Relaxed surfaces of CdAl2Te4 (I-4)

Miller indices refer to the conventional cell with roughly a = 6.1 Å, c = 11.6 Å. A slab's termination, or an adsorbate's site, needn't be the most stable one. Unless it was free, the lattice is the bulk crystal's, which may come from another functional.

A (100) slab (8 Al, 4 Cd and 16 Te atoms), relaxed in r2SCAN+rVV10:
28
Lattice="6.0836 0 0 0 11.604 0 0 0 26.8891" pbc="T T F"
Te 4.278 1.308 6.813
Te 1.563 4.447 7.075
Al 3.071 2.828 8.441
Cd 5.739 0.516 8.915
Al 0.404 5.35 9.09
Te 1.49 7.458 10.116
Te 4.606 4.121 10.263
Te 4.453 9.992 10.315
Te 1.639 1.683 10.425
Al 3.029 11.582 11.836
Cd 3.06 5.84 11.867
Al 6.078 8.705 11.915
Te 4.547 1.594 13.271
Te 1.683 10.018 13.436
Te 1.359 4.216 13.453
Te 4.579 7.396 13.618
Cd 6.065 0.038 15.022
Al 3.047 2.903 14.974
Al 0.013 5.78 15.053
Te 1.403 7.485 16.465
Te 4.673 4.19 16.574
Te 4.52 9.923 16.626
Te 1.552 1.656 16.773
Al 2.638 11.152 17.8
Cd 3.387 6.318 17.974
Al 6.054 8.63 18.448
Te 1.478 10.249 19.814
Te 4.848 7.11 20.076

A (211) slab (8 Al, 4 Cd and 16 Te atoms), relaxed in r2SCAN+rVV10 with the first 10 atoms held:
28
Lattice="7.2227 0 0 -0.4634 11.2238 0 0 0 24.833" pbc="T T F"
Te 6.033 3.217 10.721
Al 6.759 9.575 11.163
Te 4.25 10.143 11.528
Al 5.71 5.559 11.825
Te 3.329 6.492 12.345
Cd 4.661 1.543 12.488
Te 2.005 2.384 12.708
Te 0.909 9.601 13.37
Al 2.099 4.735 13.812
Te 6.812 5.303 14.177
Te 4.624 0.787 7.436
Te 3.378 8.18 7.726
Cd 5.827 9.469 8.148
Te 2.138 3.989 8.23
Al 4.23 2.869 8.892
Al 3.026 10.347 9.116
Te 0.536 11.175 9.337
Cd 2.473 6.285 9.702
Te 6.889 7.175 10.079
Al 1.059 0.717 14.542
Te 5.862 1.659 15.082
Cd -0.213 7.889 15.38
Te 4.258 8.622 15.489
Al 3.79 11.065 15.942
Te 3.241 4.601 16.139
Al 2.63 6.978 16.726
Te 2.102 0.68 16.902
Te 0.685 7.82 17.99

A (100) slab (12 Al, 6 Cd and 24 Te atoms), relaxed in r2SCAN+rVV10 with the first 16 atoms held:
42
Lattice="6.0836 0 0 0 11.604 0 0 0 32.9727" pbc="T T F"
Te 1.35 4.182 13.447
Te 1.692 9.984 13.442
Te 4.565 7.422 13.616
Cd 0 0 14.965
Al 3.042 2.901 14.965
Al 0 5.802 14.965
Te 1.518 7.422 16.315
Te 4.734 4.182 16.484
Te 4.392 9.984 16.489
Te 1.524 1.62 16.657
Al 3.042 0 18.007
Cd 3.042 5.802 18.007
Al 0 8.703 18.007
Te 4.56 1.62 19.357
Te 1.35 4.182 19.531
Te 1.692 9.984 19.526
Te 4.261 1.309 6.806
Te 1.552 4.44 7.07
Al 3.056 2.82 8.44
Cd 5.723 0.506 8.902
Al 0.386 5.346 9.08
Te 1.484 7.445 10.112
Te 4.592 4.121 10.259
Te 4.443 9.983 10.306
Te 1.621 1.663 10.416
Al 3.018 11.569 11.832
Cd 3.044 5.828 11.878
Al 6.08 8.709 11.9
Te 4.536 1.586 13.245
Te 4.59 7.388 19.728
Cd 6.081 0.026 21.095
Al 3.046 2.907 21.073
Al 0.024 5.767 21.141
Te 1.421 7.465 22.557
Te 4.682 4.181 22.667
Te 4.534 9.923 22.714
Te 1.558 1.643 22.86
Al 2.656 11.148 23.893
Cd 3.402 6.308 24.071
Al 6.07 8.622 24.532
Te 1.49 10.242 25.902
Te 4.864 7.111 26.167
